Relaxed structures: I4/mmm In(110) on P63/mcm Ta5N6(10-10)

10 cells of In(110) on 2 of Ta5N6(10-10), with [2-2-1] along [1-210]; the film is strained by −0.9% and −1.6% in the plane and +3.0% along its normal. The learned potential PET-MAD placed the film on the substrate, for up to three pairs of terminations. DFT then relaxed up to 6 Å on each side of the interface, with the rest of the substrate held and the rest of the film rigid, and the same atoms of each slab alone.

The interface (In50N72Ta60), relaxed in r2SCAN+rVV10:
182
Lattice="10.3499 0 0 0 10.404 0 0 0 38.4" pbc="T T F"
N 0.755 1.296 7.218
N 5.93 1.296 7.218
N 0.753 3.904 7.223
N 5.928 3.904 7.223
N 4.422 6.496 7.225
N 9.597 6.496 7.225
N 4.42 9.104 7.226
N 9.595 9.104 7.226
Ta 4.464 2.599 7.264
Ta 9.639 2.599 7.264
Ta 0.707 7.8 7.27
Ta 5.882 7.8 7.27
Ta 0.002 0.002 8.452
Ta 5.177 0.002 8.452
Ta 5.173 5.198 8.456
Ta 10.348 5.198 8.456
N 3.481 1.267 8.608
N 8.656 1.267 8.608
Ta 1.764 2.6 8.584
Ta 6.939 2.6 8.584
N 3.478 3.93 8.609
N 8.653 3.93 8.609
N 1.696 6.47 8.61
N 6.871 6.47 8.61
Ta 3.412 7.803 8.587
Ta 8.587 7.803 8.587
N 1.696 9.133 8.612
N 6.871 9.133 8.612
Ta 2.588 0.004 10.123
Ta 7.763 0.004 10.123
N 0.917 1.269 10.102
N 6.092 1.269 10.102
N 0.918 3.928 10.1
N 6.093 3.928 10.1
Ta 2.589 5.204 10.121
Ta 7.764 5.204 10.121
N 4.258 6.473 10.103
N 9.433 6.473 10.103
N 4.255 9.13 10.1
N 9.43 9.13 10.1
Ta 4.379 2.598 10.189
Ta 9.554 2.598 10.189
Ta 0.797 7.801 10.191
Ta 5.972 7.801 10.191
N 3.441 1.254 11.618
N 8.616 1.254 11.618
Ta 1.708 2.6 11.621
Ta 6.883 2.6 11.621
N 3.442 3.945 11.615
N 8.617 3.945 11.615
N 1.736 6.459 11.617
N 6.911 6.459 11.617
Ta 3.468 7.803 11.623
Ta 8.643 7.803 11.623
N 1.734 9.145 11.616
N 6.909 9.145 11.616
Ta 2.587 0 13.112
Ta 7.762 0 13.112
N 0.881 1.263 13.144
N 6.056 1.263 13.144
Ta 4.337 2.601 13.069
Ta 9.512 2.601 13.069
N 0.881 3.939 13.144
N 6.056 3.939 13.144
Ta 2.587 5.202 13.112
Ta 7.762 5.202 13.112
N 4.294 6.465 13.144
N 9.469 6.465 13.144
Ta 0.838 7.803 13.069
Ta 6.013 7.803 13.069
N 4.294 9.141 13.144
N 9.469 9.141 13.144
Ta 5.176 0.001 14.639
N 3.477 1.253 14.572
N 8.653 1.253 14.574
Ta 1.758 2.599 14.644
Ta 6.937 2.604 14.644
N 3.475 3.95 14.571
N 8.653 3.951 14.574
Ta 0 5.202 14.64
N 1.698 6.454 14.573
N 6.875 6.454 14.57
Ta 3.415 7.801 14.643
Ta 8.593 7.805 14.643
N 1.699 9.152 14.573
N 6.873 9.152 14.572
Ta 0 -0.001 14.654
Ta 5.176 5.201 14.655
N 0.841 1.257 16.099
N 6.022 1.267 16.08
Ta 4.288 2.607 16.09
Ta 9.463 2.6 16.095
N 0.844 3.942 16.089
N 6.018 3.95 16.095
N 4.334 6.455 16.094
N 9.51 6.463 16.088
Ta 0.89 7.806 16.094
Ta 6.065 7.798 16.088
N 4.33 9.138 16.08
N 9.512 9.149 16.101
N 3.511 1.293 17.631
N 8.672 1.289 17.649
Ta 1.798 2.605 17.561
Ta 6.98 2.603 17.562
N 3.49 3.918 17.631
N 1.674 6.485 17.647
N 6.867 6.484 17.625
Ta 3.373 7.804 17.564
Ta 8.555 7.8 17.561
N 1.687 9.119 17.645
N 6.848 9.116 17.623
Ta 5.178 10.401 17.629
Ta 0.008 0.004 17.677
N 8.681 3.921 17.651
Ta 0.003 5.204 17.656
Ta 5.177 5.208 17.679
Ta 2.604 0.005 19.043
N 6.095 1.237 18.992
N 0.939 3.968 19.003
Ta 2.618 5.206 19.047
N 9.419 6.438 19.005
N 4.258 9.169 19.001
Ta 7.756 10.396 19.033
N 0.959 1.255 19.064
Ta 4.53 2.632 19.072
Ta 9.695 2.599 19.108
N 6.129 3.94 19.069
Ta 7.739 5.203 19.051
N 4.221 6.471 19.076
Ta 0.66 7.816 19.099
Ta 5.825 7.773 19.066
N 9.4 9.155 19.062
In 8.091 1.573 21.38
In 2.1 8.988 21.436
In 3.991 1.108 21.499
In 3.653 4.096 21.52
In 9.075 4.446 21.535
In 1.308 6.033 21.521
In 6.652 6.288 21.497
In 6.415 9.298 21.475
In 0.857 1.652 21.626
In 9.421 8.753 21.612
In 6.34 2.501 23.522
In 3.374 7.478 23.577
In 5.217 5.206 23.831
In 4.949 10.069 23.902
In 2.545 2.755 24.078
In 7.532 7.734 24.068
In 8.671 0.386 24.162
In 9.726 3.597 24.242
In 0.25 6.751 24.191
In 1.371 10.048 24.188
In 3.449 0.553 26.419
In 0.344 1.593 26.419
In 7.589 2.634 26.419
In 4.484 3.674 26.419
In 1.379 4.714 26.419
In 8.624 5.755 26.419
In 5.519 6.795 26.419
In 2.414 7.835 26.419
In 9.659 8.876 26.419
In 6.554 9.916 26.419
In 8.622 0.545 28.788
In 5.517 1.585 28.788
In 2.412 2.626 28.788
In 9.657 3.666 28.788
In 6.552 4.706 28.788
In 3.447 5.747 28.788
In 0.342 6.787 28.788
In 7.587 7.828 28.788
In 4.482 8.868 28.788
In 1.377 9.908 28.788
In 3.447 0.547 31.173
In 0.343 1.588 31.173
In 7.587 2.628 31.173
In 4.482 3.668 31.173
In 1.377 4.709 31.173
In 8.622 5.749 31.173
In 5.517 6.79 31.173
In 2.412 7.83 31.173
In 9.657 8.87 31.173
In 6.552 9.911 31.173

The strained slab of I4/mmm In(110) alone (In50), relaxed in r2SCAN+rVV10:
50
Lattice="10.3499 0 0 0 10.404 0 0 0 23.04" pbc="T T F"
In 3.526 0.578 6.766
In 0.421 1.618 6.766
In 7.666 2.658 6.766
In 4.561 3.699 6.766
In 1.456 4.739 6.766
In 8.701 5.779 6.766
In 5.596 6.82 6.766
In 2.491 7.86 6.766
In 9.736 8.901 6.766
In 6.631 9.941 6.766
In 8.701 0.578 9.152
In 5.596 1.618 9.152
In 2.491 2.658 9.152
In 9.736 3.699 9.152
In 6.631 4.739 9.152
In 3.526 5.779 9.152
In 0.421 6.82 9.152
In 7.666 7.86 9.152
In 4.561 8.901 9.152
In 1.456 9.941 9.152
In 3.53 0.581 11.52
In 0.425 1.621 11.52
In 7.669 2.662 11.52
In 4.565 3.702 11.52
In 1.46 4.742 11.52
In 8.704 5.783 11.52
In 5.6 6.823 11.52
In 2.495 7.864 11.52
In 9.739 8.904 11.52
In 6.635 9.944 11.52
In 8.702 0.573 13.889
In 5.597 1.613 13.889
In 2.492 2.654 13.889
In 9.737 3.694 13.889
In 6.632 4.734 13.889
In 3.527 5.775 13.889
In 0.422 6.815 13.889
In 7.667 7.856 13.889
In 4.562 8.896 13.889
In 1.457 9.937 13.889
In 3.527 0.575 16.274
In 0.423 1.616 16.274
In 7.668 2.656 16.274
In 4.562 3.696 16.274
In 1.458 4.737 16.274
In 8.703 5.777 16.274
In 5.598 6.818 16.274
In 2.493 7.858 16.274
In 9.738 8.899 16.274
In 6.633 9.939 16.274

The interface (In50N72Ta60), relaxed in r2SCAN+rVV10:
182
Lattice="10.3499 0 0 0 10.404 0 0 0 38.4" pbc="T T F"
N 0.916 3.616 6.906
N 6.091 3.616 6.906
N 4.46 6.543 6.91
N 9.635 6.543 6.91
Ta 0.77 7.78 7.013
Ta 5.945 7.78 7.013
Ta 0.068 4.936 7.942
Ta 5.243 4.936 7.942
Ta 1.974 2.66 8.247
Ta 7.148 2.66 8.247
N 1.752 9.134 8.238
N 6.927 9.134 8.238
N 3.521 1.212 8.275
N 8.696 1.212 8.275
N 1.685 6.419 8.267
N 6.86 6.419 8.267
Ta 3.436 7.754 8.306
Ta 8.611 7.754 8.306
N 3.523 3.985 8.411
N 8.698 3.985 8.411
Ta 5.083 10.299 8.396
Ta 10.258 10.299 8.396
N 0.9 1.29 9.631
N 6.075 1.29 9.631
N 0.954 3.916 9.663
N 6.129 3.916 9.663
Ta 2.525 10.389 9.71
Ta 7.7 10.389 9.71
Ta 4.375 2.572 9.835
Ta 9.55 2.572 9.835
Ta 2.63 5.287 9.791
Ta 7.805 5.287 9.791
N 4.285 6.474 9.786
N 9.46 6.474 9.786
N 4.3 9.145 9.788
N 9.475 9.145 9.788
Ta 0.823 7.768 9.871
Ta 5.998 7.768 9.871
N 3.407 1.244 11.277
N 8.582 1.244 11.277
Ta 1.705 2.599 11.267
Ta 6.88 2.599 11.267
N 3.424 3.941 11.275
N 8.599 3.941 11.275
N 1.722 6.466 11.309
N 6.897 6.466 11.309
Ta 3.478 7.809 11.303
Ta 8.653 7.809 11.303
N 1.746 9.142 11.291
N 6.921 9.142 11.291
Ta 4.337 2.601 12.729
Ta 9.512 2.601 12.729
Ta 0.838 7.803 12.729
Ta 6.013 7.803 12.729
Ta 2.587 0 12.771
Ta 7.762 0 12.771
N 0.881 1.263 12.803
N 6.056 1.263 12.803
N 0.881 3.939 12.803
N 6.056 3.939 12.803
Ta 2.587 5.202 12.771
Ta 7.762 5.202 12.771
N 4.294 6.465 12.803
N 9.469 6.465 12.803
N 4.294 9.141 12.803
N 9.469 9.141 12.803
N 3.469 1.263 14.233
N 8.643 1.263 14.233
N 3.469 3.939 14.233
N 8.643 3.939 14.233
N 1.706 6.465 14.233
N 6.881 6.465 14.233
N 1.706 9.141 14.233
N 6.881 9.141 14.233
Ta 0 0 14.265
Ta 5.175 0 14.265
Ta 1.75 2.601 14.308
Ta 6.925 2.601 14.308
Ta 0 5.202 14.265
Ta 5.175 5.202 14.265
Ta 3.425 7.803 14.308
Ta 8.6 7.803 14.308
N 0.842 1.252 15.739
N 6.015 1.254 15.741
Ta 4.28 2.613 15.741
Ta 9.457 2.606 15.743
N 0.834 3.951 15.741
N 6.017 3.957 15.74
N 4.362 6.448 15.755
N 9.533 6.448 15.758
Ta 0.9 7.803 15.772
Ta 6.076 7.805 15.78
N 9.533 9.15 15.76
N 4.358 9.154 15.756
Ta 1.776 2.581 17.183
Ta 6.952 2.586 17.18
Ta 3.405 7.797 17.189
Ta 8.591 7.803 17.201
Ta 5.158 0.082 17.299
Ta 10.34 0.067 17.309
N 3.493 1.277 17.275
N 8.666 1.266 17.269
N 3.484 3.938 17.274
N 8.664 3.921 17.267
Ta 0.028 5.183 17.332
Ta 5.196 5.168 17.317
N 1.698 6.485 17.334
N 1.664 9.107 17.343
N 6.866 6.5 17.383
N 6.836 9.103 17.354
N 4.252 9.174 18.619
N 9.443 9.174 18.62
N 0.91 1.244 18.729
N 6.087 1.255 18.712
N 0.88 3.904 18.677
N 6.055 3.917 18.681
N 4.256 6.44 18.68
N 9.421 6.453 18.699
Ta 4.327 2.607 18.759
Ta 9.503 2.593 18.753
Ta 2.61 5.179 18.809
Ta 7.812 5.175 18.791
Ta 0.701 7.71 18.805
Ta 5.841 7.771 18.838
Ta 2.51 10.186 19.005
Ta 7.697 10.189 19.003
N 3.285 1.307 20.081
N 8.465 1.299 20.078
Ta 1.768 2.679 20.147
Ta 6.947 2.662 20.131
N 1.766 8.956 20.225
N 6.826 9.014 20.17
In 1.267 5.881 21.296
In 6.612 6.045 21.295
In 4.113 4.409 21.372
In 9.215 4.367 21.361
In 3.51 7.804 21.41
In 4.765 1.376 21.725
In 10.32 8.763 21.696
In 9.976 1.305 21.779
In 6.193 9.231 22.256
In 7.412 2.68 23.106
In 2.189 2.737 23.199
In 8.129 7.318 23.61
In 0.695 7.031 24.17
In 3.238 5.426 24.265
In 1.327 10.271 24.339
In 8.24 0.107 24.364
In 9.903 3.828 24.426
In 6.256 5.05 24.446
In 4.135 8.703 24.497
In 4.913 1.723 24.657
In 3.091 0.658 26.768
In 10.336 1.698 26.768
In 7.231 2.739 26.768
In 4.126 3.779 26.768
In 1.021 4.82 26.768
In 8.266 5.86 26.768
In 5.161 6.9 26.768
In 2.056 7.941 26.768
In 9.301 8.981 26.768
In 6.196 10.022 26.768
In 8.264 0.65 29.137
In 5.159 1.69 29.137
In 2.054 2.731 29.137
In 9.299 3.771 29.137
In 6.194 4.812 29.137
In 3.089 5.852 29.137
In 10.334 6.892 29.137
In 7.229 7.933 29.137
In 4.124 8.973 29.137
In 1.019 10.014 29.137
In 3.089 0.652 31.522
In 10.334 1.693 31.522
In 7.229 2.733 31.522
In 4.124 3.774 31.522
In 1.019 4.814 31.522
In 8.264 5.854 31.522
In 5.159 6.895 31.522
In 2.054 7.935 31.522
In 9.299 8.976 31.522
In 6.194 10.016 31.522

The interface (In50N72Ta60), relaxed in r2SCAN+rVV10:
182
Lattice="10.3499 0 0 0 10.404 0 0 0 38.4" pbc="T T F"
N 3.532 1.222 7.382
N 8.707 1.222 7.382
N 3.536 3.979 7.38
N 8.711 3.979 7.38
N 1.65 6.424 7.385
N 6.825 6.424 7.385
N 1.645 9.18 7.383
N 6.82 9.18 7.383
Ta 2.013 2.604 7.482
Ta 7.188 2.604 7.482
Ta 0.005 5.198 7.544
Ta 5.181 5.198 7.544
Ta 3.166 7.8 7.485
Ta 8.34 7.8 7.485
Ta 0.002 0.001 7.552
Ta 5.177 0.001 7.552
N 0.881 1.255 8.848
N 6.056 1.255 8.848
N 4.299 6.455 8.849
N 9.474 6.455 8.849
Ta 4.394 2.602 8.883
Ta 9.569 2.602 8.883
N 0.877 3.95 8.857
N 6.052 3.95 8.857
Ta 2.592 5.195 8.863
Ta 7.767 5.195 8.863
Ta 0.782 7.803 8.884
Ta 5.957 7.803 8.884
N 4.298 9.146 8.853
N 9.473 9.146 8.853
Ta 2.593 10.402 8.865
Ta 7.768 10.402 8.865
N 3.427 1.274 10.392
N 8.602 1.274 10.392
Ta 1.699 2.6 10.397
Ta 6.874 2.6 10.397
N 3.428 3.926 10.393
N 8.603 3.926 10.393
N 1.753 6.478 10.393
N 6.928 6.478 10.393
Ta 3.479 7.8 10.401
Ta 8.654 7.8 10.401
N 1.751 9.126 10.393
N 6.926 9.126 10.393
Ta 4.342 2.6 11.826
Ta 9.517 2.6 11.826
Ta 0.834 7.804 11.826
Ta 6.009 7.804 11.826
Ta 2.588 0.001 11.859
Ta 7.763 0.001 11.859
N 0.884 1.262 11.898
N 6.059 1.262 11.898
N 0.882 3.938 11.897
N 6.057 3.938 11.897
Ta 2.583 5.202 11.86
Ta 7.758 5.202 11.86
N 4.293 6.462 11.902
N 9.468 6.462 11.902
N 4.293 9.142 11.899
N 9.468 9.142 11.899
N 3.469 1.263 13.332
N 8.643 1.263 13.332
N 3.469 3.939 13.332
N 8.643 3.939 13.332
N 1.706 6.465 13.332
N 6.881 6.465 13.332
N 1.706 9.141 13.332
N 6.881 9.141 13.332
Ta 0 0 13.364
Ta 5.175 0 13.364
Ta 1.75 2.601 13.406
Ta 6.925 2.601 13.406
Ta 0 5.202 13.364
Ta 5.175 5.202 13.364
Ta 3.425 7.803 13.406
Ta 8.6 7.803 13.406
N 6.001 1.246 14.855
N 0.823 1.251 14.852
Ta 4.281 2.598 14.857
Ta 9.454 2.6 14.854
N 0.824 3.953 14.853
N 5.997 3.951 14.857
N 9.527 6.45 14.853
N 4.353 6.45 14.856
Ta 0.896 7.804 14.853
Ta 6.07 7.802 14.858
N 4.351 9.155 14.856
N 9.524 9.154 14.851
Ta 1.77 2.601 16.29
Ta 6.946 2.594 16.292
Ta 3.407 7.804 16.293
Ta 8.578 7.801 16.289
N 3.499 1.266 16.385
N 8.669 1.268 16.379
N 3.5 3.921 16.381
N 8.67 3.928 16.382
Ta 0.003 5.201 16.395
Ta 5.176 5.206 16.4
N 1.684 6.473 16.373
N 6.853 6.476 16.387
N 1.682 9.133 16.377
N 6.854 9.13 16.389
Ta 5.183 10.402 16.4
Ta 10.342 10.401 16.391
N 6.084 1.244 17.835
N 0.903 1.255 17.803
N 0.898 3.949 17.826
N 6.076 3.936 17.82
N 4.273 6.464 17.831
N 9.448 6.453 17.805
N 4.273 9.149 17.832
N 9.454 9.139 17.823
Ta 4.381 2.592 17.9
Ta 9.553 2.6 17.891
Ta 0.806 7.806 17.881
Ta 5.973 7.802 17.904
Ta 2.61 5.197 17.956
Ta 7.758 5.176 17.975
Ta 2.586 10.396 17.951
Ta 7.784 10.398 17.974
N 3.341 1.294 19.247
N 8.555 1.277 19.225
N 3.374 3.913 19.22
N 1.778 6.479 19.214
N 6.976 6.478 19.221
N 1.806 9.124 19.235
N 6.995 9.102 19.244
Ta 1.798 2.606 19.284
Ta 7.008 2.614 19.293
N 8.546 3.896 19.255
Ta 3.343 7.78 19.31
Ta 8.561 7.769 19.3
In 10.278 5.625 20.546
In 9.994 1.435 21.015
In 5.563 6.437 21.017
In 4.651 3.539 21.094
In 0.395 8.97 21.053
In 6.141 9.518 21.28
In 3.387 0.324 21.408
In 1.596 3.755 22.056
In 7.252 2.022 22.2
In 2.642 7.107 22.169
In 8.194 7.324 22.405
In 6.917 4.794 23.687
In 8.723 9.988 23.898
In 9.713 2.811 24.009
In 3.717 4.856 24.045
In 0.259 6.018 24.021
In 2.541 1.734 24.064
In 4.82 8.073 24.09
In 1.461 9.199 24.059
In 5.577 0.851 24.239
In 0.495 0.815 26.342
In 7.74 1.856 26.342
In 4.635 2.896 26.342
In 1.53 3.937 26.342
In 8.775 4.977 26.342
In 5.67 6.017 26.342
In 2.565 7.058 26.342
In 9.81 8.098 26.342
In 6.705 9.139 26.342
In 3.6 10.179 26.342
In 5.668 0.807 28.711
In 2.563 1.848 28.711
In 9.808 2.888 28.711
In 6.703 3.929 28.711
In 3.598 4.969 28.711
In 0.493 6.009 28.711
In 7.738 7.05 28.711
In 4.633 8.09 28.711
In 1.528 9.131 28.711
In 8.773 10.171 28.711
In 0.493 0.81 31.096
In 7.738 1.85 31.096
In 4.633 2.891 31.096
In 1.528 3.931 31.096
In 8.773 4.971 31.096
In 5.668 6.012 31.096
In 2.563 7.052 31.096
In 9.808 8.093 31.096
In 6.703 9.133 31.096
In 3.598 10.173 31.096
